Relaxed crystal structures

Zr3Al4C6 (R-3m), relaxed in PBE:
{"group": "R-3m", "cell": {"a": 3.348, "c": 49.293}, "sites": [["Zr", "3a", 0, 0, 0], ["Zr", "6c", 0, 0, 0.3883], ["Al", "6c", 0, 0, 0.1478], ["Al", "6c", 0, 0, 0.2318], ["C", "6c", 0, 0, 0.0834], ["C", "6c", 0, 0, 0.1922], ["C", "6c", 0, 0, 0.3056]]}

ZrW3C4 (P63/mmc), relaxed in PBE:
{"group": "P6_3/mmc", "cell": {"a": 3.028, "c": 22.159}, "sites": [["Zr", "2a", 0, 0, 0], ["W", "4f", "2/3", "1/3", 0.1226], ["W", "2d", "2/3", "1/3", 0.25], ["C", "4f", "1/3", "2/3", 0.0658], ["C", "4f", "1/3", "2/3", 0.1875]]}

ZrB2C2 (Pbam), relaxed in PBE:
{"group": "Pbam", "cell": {"a": 5.295, "b": 10.231, "c": 3.472}, "sites": [["Zr", "4g", 0.139, 0.1483, 0], ["C", "4h", 0.3913, 0.0445, 0.5], ["C", "4h", 0.2947, 0.309, 0.5], ["B", "4h", 0.356, 0.4639, 0.5], ["B", "4h", 0.4853, 0.1879, 0.5]]}

ZrW4C5 (R-3m), relaxed in PBE:
{"group": "R-3m", "cell": {"a": 3.016, "c": 41.341}, "sites": [["Zr", "3a", 0, 0, 0], ["W", "6c", 0, 0, 0.7326], ["W", "6c", 0, 0, 0.8005], ["C", "6c", 0, 0, 0.3687], ["C", "6c", 0, 0, 0.4339], ["C", "3b", 0, 0, 0.5]]}

ZrTa4C5 (R-3m), relaxed in PBE:
{"group": "R-3m", "cell": {"a": 3.192, "c": 39.188}, "sites": [["Zr", "3a", 0, 0, 0], ["Ta", "6c", 0, 0, 0.4016], ["Ta", "6c", 0, 0, 0.8004], ["C", "6c", 0, 0, 0.7028], ["C", "6c", 0, 0, 0.1012], ["C", "3b", 0, 0, 0.5]]}
